Relaxed surfaces of Ga4ZnCu11 (Pmm2)

Miller indices refer to the conventional cell with roughly a = 4.2 Å, b = 5.2 Å, c = 9.0 Å. A slab's termination, or an adsorbate's site, needn't be the most stable one. Unless it was free, the lattice is the bulk crystal's, which may come from another functional.

A (001) slab (11 Cu, 4 Ga and 1 Zn atoms), relaxed in RPBE with the first 8 atoms held:
16
Lattice="4.2875 0 0 0 5.3656 0 0 0 21.8234" pbc="T T F"
Ga 0 0 5.855
Zn 0 2.683 5.892
Cu 2.144 1.34 6.538
Cu 2.144 4.026 6.538
Cu 0 1.337 8.159
Cu 0 4.029 8.159
Ga 2.144 0 8.911
Cu 2.144 2.683 8.892
Cu 0 0 10.528
Ga 0 2.683 10.475
Cu 2.144 1.334 11.162
Cu 2.144 4.032 11.162
Cu 0 1.343 12.814
Cu 0 4.023 12.814
Cu 2.144 0 13.337
Ga 2.144 2.683 13.464

A (001) slab with H added as an adsorbate (22 Cu, 8 Ga, 1 H and 2 Zn atoms), relaxed in RPBE with the first 16 atoms held:
33
Lattice="4.2875 5.3656 0 -4.2875 5.3656 0 0 0 21.8234" pbc="T T F"
Ga 0 0 5.855
Zn 0 2.683 5.892
Ga 0 5.366 5.855
Zn 0 8.048 5.892
Cu -2.144 4.026 6.538
Cu 2.144 4.026 6.538
Cu -2.144 6.705 6.538
Cu 2.144 6.705 6.538
Cu 0 1.337 8.159
Cu 0 4.029 8.159
Cu 0 6.702 8.159
Cu 0 9.394 8.159
Cu -2.144 2.683 8.892
Cu 2.144 2.683 8.892
Ga -2.144 5.366 8.911
Ga 2.144 5.366 8.911
Ga 0.003 2.674 10.52
Cu 4.286 5.366 10.507
Ga 0.003 8.057 10.52
Cu 0 5.366 10.552
Cu -2.15 4.041 11.144
Cu 2.148 4.038 11.147
Cu -2.15 6.69 11.144
Cu 2.148 6.693 11.147
Cu -0.067 4.014 12.836
Cu -0.067 6.717 12.836
Cu -0.04 1.33 12.878
Cu -0.04 9.401 12.878
Cu 2.057 5.366 13.317
Ga 2.099 2.71 13.425
Cu -2.199 5.366 13.359
Ga 2.099 8.022 13.425
H -3.879 5.366 13.913

A (001) slab with H added as an adsorbate (22 Cu, 8 Ga, 1 H and 2 Zn atoms), relaxed in RPBE with the first 16 atoms held:
33
Lattice="4.2875 5.3656 0 -4.2875 5.3656 0 0 0 21.8234" pbc="T T F"
Ga 0 0 5.855
Zn 0 2.683 5.892
Ga 0 5.366 5.855
Zn 0 8.048 5.892
Cu -2.144 4.026 6.538
Cu 2.144 4.026 6.538
Cu -2.144 6.705 6.538
Cu 2.144 6.705 6.538
Cu 0 1.337 8.159
Cu 0 4.029 8.159
Cu 0 6.702 8.159
Cu 0 9.394 8.159
Cu -2.144 2.683 8.892
Cu 2.144 2.683 8.892
Ga -2.144 5.366 8.911
Ga 2.144 5.366 8.911
Cu 0 0 10.498
Ga 0 2.676 10.519
Cu 0 5.366 10.541
Ga 0 8.055 10.519
Cu -2.145 4.041 11.149
Cu 2.145 4.041 11.149
Cu -2.145 6.69 11.149
Cu 2.145 6.69 11.149
Cu 0 1.357 12.846
Cu 0 4.036 12.842
Cu 0 6.695 12.842
Cu 0 9.374 12.846
Ga -2.144 2.683 13.426
Ga 2.144 2.683 13.426
Cu -2.173 5.366 13.35
Cu 2.173 5.366 13.35
H 0 0 13.88

A (001) slab with H added as an adsorbate (22 Cu, 8 Ga, 1 H and 2 Zn atoms), relaxed in RPBE with the first 16 atoms held:
33
Lattice="4.2875 5.3656 0 -4.2875 5.3656 0 0 0 21.8234" pbc="T T F"
Ga -2.144 2.683 5.841
Ga 2.144 2.683 5.841
Cu -2.144 5.366 5.942
Cu 2.144 5.366 5.942
Cu 0 1.338 6.522
Cu 0 4.028 6.522
Cu 0 6.703 6.522
Cu 0 9.393 6.522
Cu -2.144 4.042 8.113
Cu 2.144 4.042 8.113
Cu -2.144 6.689 8.113
Cu 2.144 6.689 8.113
Cu 0 0 8.854
Ga 0 2.683 8.872
Cu 0 5.366 8.854
Ga 0 8.048 8.872
Ga -2.141 5.366 10.427
Ga 2.142 5.366 10.427
Cu -2.143 2.683 10.455
Cu -2.143 8.048 10.455
Cu 0.001 4.018 11.09
Cu 0.001 6.713 11.09
Cu 0.001 1.315 11.217
Cu 0.001 9.416 11.217
Cu -2.147 4.035 12.74
Cu 2.152 4.036 12.74
Cu -2.147 6.697 12.74
Cu 2.152 6.697 12.74
Zn 0.003 2.71 13.38
Ga 0.003 5.366 13.435
Zn 0.003 8.022 13.381
Ga -4.279 5.365 13.713
H 4.281 5.368 15.296

A (001) slab with CH3 added as an adsorbate (1 C, 22 Cu, 8 Ga, 3 H and 2 Zn atoms), relaxed in RPBE with the first 16 atoms held:
36
Lattice="4.2875 5.3656 0 -4.2875 5.3656 0 0 0 21.8234" pbc="T T F"
Ga -2.144 2.683 5.841
Ga 2.144 2.683 5.841
Cu -2.144 5.366 5.942
Cu 2.144 5.366 5.942
Cu 0 1.338 6.522
Cu 0 4.028 6.522
Cu 0 6.703 6.522
Cu 0 9.393 6.522
Cu -2.144 4.042 8.113
Cu 2.144 4.042 8.113
Cu -2.144 6.689 8.113
Cu 2.144 6.689 8.113
Cu 0 0 8.854
Ga 0 2.683 8.872
Cu 0 5.366 8.854
Ga 0 8.048 8.872
Ga -2.145 5.365 10.431
Ga 2.144 5.365 10.431
Cu -2.145 2.683 10.46
Cu 2.143 2.682 10.46
Cu 0 4.019 11.088
Cu 0 6.712 11.089
Cu -0.001 1.315 11.203
Cu -0.001 9.416 11.204
Cu -2.161 4.041 12.746
Cu 2.16 4.039 12.746
Cu -2.162 6.69 12.746
Cu 2.161 6.692 12.747
Zn -0.003 2.712 13.359
Ga 0.002 5.367 13.427
Zn -0.003 8.021 13.359
Ga -4.281 5.368 13.826
C 0 10.721 15.863
H 0.354 0.955 16.245
H -3.628 4.557 16.227
H 3.262 5.175 16.21

A (001) slab with CH3 added as an adsorbate (1 C, 22 Cu, 8 Ga, 3 H and 2 Zn atoms), relaxed in RPBE with the first 16 atoms held:
36
Lattice="4.2875 5.3656 0 -4.2875 5.3656 0 0 0 21.8234" pbc="T T F"
Ga 0 0 5.855
Zn 0 2.683 5.892
Ga 0 5.366 5.855
Zn 0 8.048 5.892
Cu -2.144 4.026 6.538
Cu 2.144 4.026 6.538
Cu -2.144 6.705 6.538
Cu 2.144 6.705 6.538
Cu 0 1.337 8.159
Cu 0 4.029 8.159
Cu 0 6.702 8.159
Cu 0 9.394 8.159
Cu -2.144 2.683 8.892
Cu 2.144 2.683 8.892
Ga -2.144 5.366 8.911
Ga 2.144 5.366 8.911
Ga -0.004 2.682 10.459
Cu -4.287 5.365 10.513
Cu 0 5.365 10.513
Ga 0.004 8.048 10.459
Cu 2.144 4.024 11.128
Cu -2.144 6.706 11.129
Cu -2.144 3.992 11.257
Cu 2.144 6.738 11.255
Cu -0.021 1.35 12.781
Cu -0.021 4.013 12.78
Cu 0.021 6.715 12.781
Cu 0.021 9.379 12.78
Cu 2.144 5.31 13.309
Cu -2.144 5.419 13.312
Ga -2.144 8.047 13.45
Ga -2.144 2.682 13.819
C 2.144 8.039 15.852
H -1.246 3.191 16.214
H 2.144 7.005 16.219
H 1.246 8.557 16.214

A (001) slab (22 Cu, 8 Ga and 2 Zn atoms), relaxed in RPBE with the first 16 atoms held:
32
Lattice="4.2875 5.3656 0 -4.2875 5.3656 0 0 0 21.8234" pbc="T T F"
Ga -2.144 2.683 5.841
Ga 2.144 2.683 5.841
Cu -2.144 5.366 5.942
Cu 2.144 5.366 5.942
Cu 0 1.338 6.522
Cu 0 4.028 6.522
Cu 0 6.703 6.522
Cu 0 9.393 6.522
Cu -2.144 4.042 8.113
Cu 2.144 4.042 8.113
Cu -2.144 6.689 8.113
Cu 2.144 6.689 8.113
Cu 0 0 8.854
Ga 0 2.683 8.872
Cu 0 5.366 8.854
Ga 0 8.048 8.872
Cu -2.144 2.683 10.486
Cu 2.144 2.683 10.486
Ga -2.143 5.366 10.46
Ga 2.143 5.366 10.46
Cu 0 1.348 11.117
Cu 0 4.016 11.119
Cu 0 6.715 11.119
Cu 0 9.383 11.117
Cu -2.144 4.026 12.79
Cu 2.145 4.026 12.79
Cu -2.144 6.705 12.789
Cu 2.145 6.705 12.79
Zn 0 2.683 13.408
Zn 0 8.048 13.408
Ga 0 0 13.457
Ga 0 5.365 13.458
